Relaxed structures from a DFT study of the reaction MoCl4* + H2 → MoHCl3* + HCl on amorphous SiO2 with 4.1 OH per nm², carrying the product of O-H* + MoCl5 → O-MoCl4* + HCl

They can include metastable forms and reference structures, such as a clean host or a free molecule. Learned potentials proposed many of the starting structures, and made any amorphous part.

A slab (Cl4H11MoO60Si29, net moment 1 μB), relaxed in r2SCAN+rVV10 with the first 34 atoms held:
105
Lattice="12.0481 0 0 -0.1842 12.0409 0 0 0 27.5" pbc="T T F"
H 6.495 8.504 6
H 1.397 2.37 6.221
H 5.891 4.253 6.189
H 11.44 11.547 6.236
O 0.269 11.59 6.618
O 0.771 2.226 6.933
O 8.161 3.645 7.092
H 10.634 4.226 7.212
Si 6.606 3.958 7.436
Si 6.571 8.685 7.449
Si 0.771 0.764 7.654
O 7.192 10.182 7.744
H 2.94 4.14 7.884
Si 9.444 3.98 8.027
O 5.941 2.668 8.148
O 7.549 7.546 8.092
O 5.076 8.57 8.086
O 2.237 0.405 8.21
O 6.488 5.182 8.481
O 9.145 0.083 8.704
O 11.695 0.874 8.784
O 9.067 5.368 8.81
O 3.884 10.753 8.875
O 9.703 2.679 8.951
Si 7.654 6.183 8.968
Si 7.948 10.878 9
Si 3.326 0.06 9.346
Si 10.2 1.178 9.301
Si 4.285 9.267 9.312
O 8.806 9.659 9.647
O 2.968 8.441 9.835
O 6.863 11.426 10.101
O 5.329 9.28 10.562
O 2.308 11.819 10.685
Si 3.027 4.289 9.323
O 3.024 5.885 9.442
O 4.469 1.164 9.658
Si 5.361 2.513 9.66
O 4.397 3.752 9.99
O 1.828 3.553 10.129
O 7.338 6.407 10.542
Si 2.856 7.013 10.554
O 6.543 2.606 10.775
O 10.356 1.099 10.903
O 1.401 6.771 11.232
Si 9.176 9.493 11.225
O 11.764 3.274 11.53
O 10.639 10.056 11.545
O 4.134 7.025 11.561
O 9.058 3.205 11.684
Si 1.335 3.291 11.652
O 9.02 7.97 11.693
Si 7.086 11.507 11.706
Si 10.465 2.394 11.881
Si 7.641 2.453 11.946
Si 4.976 8.38 11.915
Si 7.694 7.074 11.965
Si 1.994 0.261 12.144
O 7.968 0.871 12.062
O 8.122 10.348 12.108
O 1.963 1.895 12.221
O 0.306 11.802 12.398
O 6.419 7.946 12.501
O 1.759 4.562 12.593
Si 1.184 6.089 12.69
O 5.821 11.39 12.711
O 4.02 9.229 12.897
Si 11.367 10.626 12.869
O 8.083 6.049 13.156
O 11.722 6.023 13.291
O 2.726 11.558 13.255
O 10.659 1.916 13.401
O 7.19 2.847 13.451
O 0.119 9.357 13.467
O 1.902 7.183 13.668
O 10.3 11.325 13.908
Si 3.341 10.233 13.974
Cl 4.923 4.974 14.079
Si 1.08 8.417 14.379
Si 5.885 11.38 14.362
Si 10.302 0.799 14.503
H 8.001 10.657 14.62
Si 8.424 6.497 14.685
Si 7.373 1.951 14.785
O 6.196 0.86 14.891
O 8.758 1.116 14.94
Si 11.468 6.177 14.915
O 8.39 8.084 14.898
H 7.602 8.648 14.879
O 2.245 9.434 14.877
O 7.1 10.441 14.889
O 4.525 10.752 14.94
O 9.888 6.016 15.143
O 0.067 7.621 15.385
O 0.111 4.962 15.738
O 7.32 5.756 15.651
O 11.293 0.899 15.769
O 7.222 3.077 15.976
H 11.492 1.766 16.131
H 1.005 5.085 16.066
Mo 5.789 4.959 16.247
Cl 4.297 3.271 16.717
Cl 4.55 6.763 16.78
H 7.409 2.842 16.895
Cl 6.638 4.749 18.418

A slab (Cl4H13MoO60Si29, net moment 1 μB), relaxed in r2SCAN+rVV10 with the first 34 atoms held:
107
Lattice="12.0481 0 0 -0.1842 12.0409 0 0 0 27.5" pbc="T T F"
H 6.495 8.504 6
H 1.397 2.37 6.221
H 5.891 4.253 6.189
H 11.44 11.547 6.236
O 0.269 11.59 6.618
O 0.771 2.226 6.933
O 8.161 3.645 7.092
H 10.634 4.226 7.212
Si 6.606 3.958 7.436
Si 6.571 8.685 7.449
Si 0.771 0.764 7.654
O 7.192 10.182 7.744
H 2.94 4.14 7.884
Si 9.444 3.98 8.027
O 5.941 2.668 8.148
O 7.549 7.546 8.092
O 5.076 8.57 8.086
O 2.237 0.405 8.21
O 6.488 5.182 8.481
O 9.145 0.083 8.704
O 11.695 0.874 8.784
O 9.067 5.368 8.81
O 3.884 10.753 8.875
O 9.703 2.679 8.951
Si 7.654 6.183 8.968
Si 7.948 10.878 9
Si 3.326 0.06 9.346
Si 10.2 1.178 9.301
Si 4.285 9.267 9.312
O 8.806 9.659 9.647
O 2.968 8.441 9.835
O 6.863 11.426 10.101
O 5.329 9.28 10.562
O 2.308 11.819 10.685
Si 3.027 4.289 9.323
O 3.024 5.885 9.442
O 4.469 1.164 9.659
Si 5.361 2.513 9.66
O 4.397 3.752 9.99
O 1.828 3.553 10.129
O 7.338 6.407 10.542
Si 2.856 7.013 10.553
O 6.543 2.606 10.775
O 10.356 1.099 10.903
O 1.401 6.771 11.231
Si 9.176 9.493 11.225
O 11.764 3.274 11.529
O 10.639 10.056 11.545
O 4.134 7.025 11.561
O 9.058 3.205 11.684
Si 1.334 3.291 11.652
O 9.019 7.97 11.694
Si 7.086 11.507 11.706
Si 10.465 2.394 11.881
Si 7.641 2.453 11.946
Si 4.976 8.38 11.915
Si 7.694 7.074 11.965
Si 1.994 0.261 12.144
O 7.968 0.871 12.062
O 8.122 10.348 12.108
O 1.962 1.895 12.22
O 0.306 11.801 12.399
O 6.419 7.946 12.501
O 1.759 4.562 12.593
Si 1.184 6.089 12.69
O 5.82 11.39 12.711
O 4.019 9.229 12.897
Si 11.367 10.626 12.869
O 8.083 6.049 13.156
O 11.722 6.023 13.29
O 2.726 11.558 13.255
O 10.659 1.916 13.4
O 7.19 2.847 13.452
O 0.118 9.356 13.467
O 1.902 7.183 13.668
O 10.3 11.324 13.908
Si 3.341 10.233 13.974
Cl 4.926 4.974 14.08
Si 1.08 8.417 14.379
Si 5.885 11.379 14.362
Si 10.302 0.799 14.503
H 8.001 10.654 14.616
Si 8.425 6.495 14.685
Si 7.373 1.95 14.785
O 6.196 0.859 14.891
O 8.758 1.115 14.939
Si 11.469 6.176 14.914
O 8.389 8.082 14.9
H 7.601 8.646 14.881
O 2.245 9.434 14.876
O 7.1 10.441 14.889
O 4.525 10.751 14.94
O 9.889 6.015 15.143
O 0.068 7.62 15.385
O 0.111 4.961 15.737
O 7.322 5.754 15.652
O 11.293 0.901 15.769
O 7.223 3.075 15.977
H 11.499 1.77 16.122
H 1.008 5.081 16.06
Mo 5.79 4.958 16.248
Cl 4.297 3.272 16.719
Cl 4.554 6.763 16.782
H 7.41 2.839 16.896
Cl 6.639 4.746 18.419
H 4.775 9.616 21.887
H 5.399 9.342 22.177

A slab (Cl4H13MoO60Si29, net moment 1 μB), relaxed in r2SCAN+rVV10 with the first 34 atoms held:
107
Lattice="12.0481 0 0 -0.1842 12.0409 0 0 0 27.5" pbc="T T F"
H 6.495 8.504 6
H 1.397 2.37 6.221
H 5.891 4.253 6.189
H 11.44 11.547 6.236
O 0.269 11.59 6.618
O 0.771 2.226 6.933
O 8.161 3.645 7.092
H 10.634 4.226 7.212
Si 6.606 3.958 7.436
Si 6.571 8.685 7.449
Si 0.771 0.764 7.654
O 7.192 10.182 7.744
H 2.94 4.14 7.884
Si 9.444 3.98 8.027
O 5.941 2.668 8.148
O 7.549 7.546 8.092
O 5.076 8.57 8.086
O 2.237 0.405 8.21
O 6.488 5.182 8.481
O 9.145 0.083 8.704
O 11.695 0.874 8.784
O 9.067 5.368 8.81
O 3.884 10.753 8.875
O 9.703 2.679 8.951
Si 7.654 6.183 8.968
Si 7.948 10.878 9
Si 3.326 0.06 9.346
Si 10.2 1.178 9.301
Si 4.285 9.267 9.312
O 8.806 9.659 9.647
O 2.968 8.441 9.835
O 6.863 11.426 10.101
O 5.329 9.28 10.562
O 2.308 11.819 10.685
Si 3.025 4.29 9.324
O 3.026 5.886 9.453
O 4.471 1.163 9.659
Si 5.361 2.514 9.66
O 4.394 3.751 9.99
O 1.823 3.554 10.124
O 7.337 6.407 10.544
Si 2.853 7.016 10.561
O 6.542 2.618 10.778
O 10.355 1.1 10.902
O 1.398 6.777 11.239
Si 9.169 9.484 11.226
O 11.758 3.281 11.527
O 10.641 10.031 11.527
Si 1.328 3.294 11.647
O 4.124 7.033 11.58
O 9.06 3.207 11.699
O 9.006 7.965 11.709
Si 7.087 11.51 11.708
Si 10.467 2.392 11.882
Si 7.639 2.457 11.95
Si 4.966 8.394 11.917
O 7.97 0.877 12.049
Si 7.679 7.07 11.975
Si 1.985 0.264 12.137
O 8.125 10.352 12.108
O 1.951 1.897 12.215
O 0.297 11.795 12.363
O 6.406 7.952 12.5
O 1.761 4.56 12.589
Si 1.182 6.085 12.693
O 5.826 11.407 12.721
Si 11.387 10.6 12.839
O 4.004 9.261 12.878
O 8.028 6.038 13.173
O 11.717 6.024 13.282
O 2.701 11.571 13.264
O 10.68 1.896 13.395
O 0.159 9.336 13.417
O 7.186 2.841 13.461
O 1.911 7.161 13.683
O 10.336 11.283 13.898
Si 3.327 10.248 13.972
Si 1.088 8.407 14.372
Si 5.875 11.398 14.374
Si 10.328 0.757 14.479
Si 8.381 6.467 14.709
H 7.977 10.651 14.686
Si 7.418 1.921 14.774
O 6.203 0.876 14.912
O 8.768 1.026 14.875
Cl 4.669 4.63 14.918
Si 11.448 6.183 14.904
O 8.333 8.054 14.928
H 7.537 8.604 14.899
O 2.246 9.429 14.876
O 7.065 10.435 14.912
O 4.504 10.782 14.937
H 5.13 7.604 14.963
O 9.869 6.015 15.124
O 0.049 7.631 15.367
H 5.233 8.216 15.374
O 0.094 4.974 15.731
O 7.317 5.7 15.697
O 11.293 0.878 15.763
O 7.462 3.011 16.008
H 11.527 1.751 16.088
H 0.987 5.1 16.061
Mo 6.145 4.752 16.743
H 7.942 2.778 16.816
Cl 5.032 2.973 17.671
Cl 4.967 6.38 17.743
Cl 7.715 4.656 18.485

A slab (Cl4H11MoO60Si29, net moment 1 μB), relaxed in r2SCAN+rVV10 with the first 34 atoms held:
105
Lattice="12.0481 0 0 -0.1842 12.0409 0 0 0 27.5" pbc="T T F"
H 6.495 8.504 6
H 1.397 2.37 6.221
H 5.891 4.253 6.189
H 11.44 11.547 6.236
O 0.269 11.59 6.618
O 0.771 2.226 6.933
O 8.161 3.645 7.092
H 10.634 4.226 7.212
Si 6.606 3.958 7.436
Si 6.571 8.685 7.449
Si 0.771 0.764 7.654
O 7.192 10.182 7.744
H 2.94 4.14 7.884
Si 9.444 3.98 8.027
O 5.941 2.668 8.148
O 7.549 7.546 8.092
O 5.076 8.57 8.086
O 2.237 0.405 8.21
O 6.488 5.182 8.481
O 9.145 0.083 8.704
O 11.695 0.874 8.784
O 9.067 5.368 8.81
O 3.884 10.753 8.875
O 9.703 2.679 8.951
Si 7.654 6.183 8.968
Si 7.948 10.878 9
Si 3.326 0.06 9.346
Si 10.2 1.178 9.301
Si 4.285 9.267 9.312
O 8.806 9.659 9.647
O 2.968 8.441 9.835
O 6.863 11.426 10.101
O 5.329 9.28 10.562
O 2.308 11.819 10.685
Si 3.02 4.288 9.324
O 3.029 5.885 9.449
O 4.473 1.162 9.66
Si 5.365 2.514 9.668
O 4.387 3.745 9.99
O 1.81 3.565 10.124
O 7.334 6.408 10.545
Si 2.855 7.015 10.557
O 6.531 2.631 10.802
O 10.358 1.103 10.902
O 1.4 6.774 11.235
Si 9.179 9.494 11.22
O 11.749 3.281 11.547
O 10.654 10.038 11.501
Si 1.319 3.296 11.648
O 4.127 7.029 11.577
O 9.053 3.201 11.727
O 9.014 7.97 11.697
Si 7.09 11.504 11.712
Si 10.459 2.382 11.899
Si 4.962 8.395 11.916
O 7.966 0.874 12.027
Si 7.628 2.45 11.983
Si 7.68 7.092 11.962
Si 1.993 0.272 12.135
O 8.134 10.35 12.105
O 1.954 1.904 12.211
O 0.314 11.787 12.36
O 6.404 7.958 12.504
O 1.764 4.56 12.592
Si 1.188 6.086 12.69
O 5.837 11.385 12.736
Si 11.403 10.587 12.82
O 3.989 9.257 12.87
O 8.048 6.083 13.183
O 11.727 6.027 13.293
O 2.723 11.595 13.26
O 10.684 1.868 13.404
O 0.166 9.303 13.369
O 7.184 2.81 13.5
O 1.921 7.159 13.68
O 10.372 11.251 13.895
Si 3.325 10.258 13.961
Si 1.095 8.412 14.352
Si 5.87 11.391 14.391
Si 10.303 0.718 14.47
Si 8.462 6.583 14.67
O 8.723 0.921 14.784
Si 7.409 1.897 14.842
H 7.697 8.795 14.806
O 6.166 0.862 14.937
Si 11.48 6.197 14.915
O 8.433 8.159 14.879
O 2.226 9.457 14.857
O 7.081 10.45 14.94
O 4.503 10.753 14.936
H 7.944 10.881 14.974
O 9.895 6.056 15.145
O 0.07 7.647 15.369
Cl 4.609 7.486 15.637
Cl 4.402 4.385 15.653
O 7.365 5.836 15.705
O 11.218 0.84 15.791
O 0.104 4.989 15.755
H 1.025 5.065 16.014
O 7.565 2.847 16.122
H 11.258 1.685 16.245
Mo 5.865 5.877 16.645
H 6.874 2.936 16.788
Cl 6.221 7.419 18.289
Cl 5.947 4.33 18.368

A slab (Cl3H12MoO60Si29, net moment 1 μB), relaxed in r2SCAN+rVV10 with the first 34 atoms held:
105
Lattice="12.0481 0 0 -0.1842 12.0409 0 0 0 27.5" pbc="T T F"
H 6.495 8.504 6
H 1.397 2.37 6.221
H 5.891 4.253 6.189
H 11.44 11.547 6.236
O 0.269 11.59 6.618
O 0.771 2.226 6.933
O 8.161 3.645 7.092
H 10.634 4.226 7.212
Si 6.606 3.958 7.436
Si 6.571 8.685 7.449
Si 0.771 0.764 7.654
O 7.192 10.182 7.744
H 2.94 4.14 7.884
Si 9.444 3.98 8.027
O 5.941 2.668 8.148
O 7.549 7.546 8.092
O 5.076 8.57 8.086
O 2.237 0.405 8.21
O 6.488 5.182 8.481
O 9.145 0.083 8.704
O 11.695 0.874 8.784
O 9.067 5.368 8.81
O 3.884 10.753 8.875
O 9.703 2.679 8.951
Si 7.654 6.183 8.968
Si 7.948 10.878 9
Si 3.326 0.06 9.346
Si 10.2 1.178 9.301
Si 4.285 9.267 9.312
O 8.806 9.659 9.647
O 2.968 8.441 9.835
O 6.863 11.426 10.101
O 5.329 9.28 10.562
O 2.308 11.819 10.685
Si 3.024 4.287 9.321
O 3.042 5.884 9.428
O 4.473 1.161 9.659
Si 5.362 2.512 9.663
O 4.39 3.745 9.992
O 1.817 3.56 10.124
O 7.343 6.418 10.54
Si 2.865 7.007 10.542
O 6.534 2.619 10.791
O 10.336 1.097 10.905
O 1.402 6.759 11.198
Si 9.181 9.495 11.223
O 11.754 3.262 11.533
O 10.647 10.056 11.526
Si 1.325 3.288 11.648
O 4.138 7.015 11.558
O 9.044 3.197 11.721
O 9.019 7.977 11.714
Si 7.079 11.5 11.707
Si 10.455 2.384 11.895
Si 4.97 8.38 11.911
Si 7.618 2.459 11.979
Si 7.691 7.081 11.969
Si 1.993 0.261 12.144
O 7.926 0.875 12.09
O 8.137 10.361 12.107
O 1.963 1.896 12.215
O 0.303 11.804 12.393
O 6.416 7.957 12.496
O 1.757 4.561 12.583
Si 1.179 6.089 12.658
O 5.81 11.334 12.696
O 3.988 9.222 12.874
Si 11.366 10.625 12.856
O 8.049 6.034 13.147
O 11.715 6.03 13.246
O 2.721 11.559 13.259
O 10.664 1.894 13.408
O 0.112 9.351 13.449
O 7.153 2.86 13.489
O 1.894 7.184 13.634
O 10.293 11.308 13.895
Si 3.325 10.221 13.966
Si 5.878 11.319 14.347
Si 1.072 8.409 14.358
Si 10.276 0.776 14.503
H 7.972 10.489 14.518
Si 8.398 6.403 14.699
Si 7.33 1.912 14.801
O 6.174 0.799 14.863
O 8.733 1.104 14.911
Si 11.474 6.164 14.874
O 2.229 9.426 14.868
O 7.085 10.379 14.879
O 4.515 10.709 14.935
O 8.261 7.969 15.01
H 7.441 8.482 14.975
O 9.902 6.015 15.107
Cl 4.189 3.685 15.186
Cl 4.769 6.799 15.288
O 0.068 7.604 15.362
O 7.457 5.451 15.64
O 0.119 4.938 15.677
O 11.25 0.861 15.784
H 1.055 4.993 15.883
O 7.122 2.929 16.075
H 11.393 1.717 16.194
Mo 5.794 4.953 16.227
H 6.873 2.524 16.921
H 5.423 6.031 17.418
Cl 5.584 3.855 18.286
